Relaxed crystal structures

Ra3Bi2O6 (I4/mmm), relaxed in r2SCAN:
{"group": "I4/mmm", "cell": {"a": 4.605, "c": 21.055}, "sites": [["Ra", "2a", 0, 0, 0], ["Ra", "4e", 0, 0, 0.1811], ["Bi", "4e", 0, 0, 0.4062], ["O", "4e", 0, 0, 0.307], ["O", "8g", 0, 0.5, 0.093]]}

Sr3Bi2O6 (I4/mmm), relaxed in r2SCAN:
{"group": "I4/mmm", "cell": {"a": 4.508, "c": 19.34}, "sites": [["Sr", "2a", 0, 0, 0], ["Sr", "4e", 0, 0, 0.18], ["Bi", "4e", 0, 0, 0.4072], ["O", "4e", 0, 0, 0.2996], ["O", "8g", 0, 0.5, 0.0924]]}
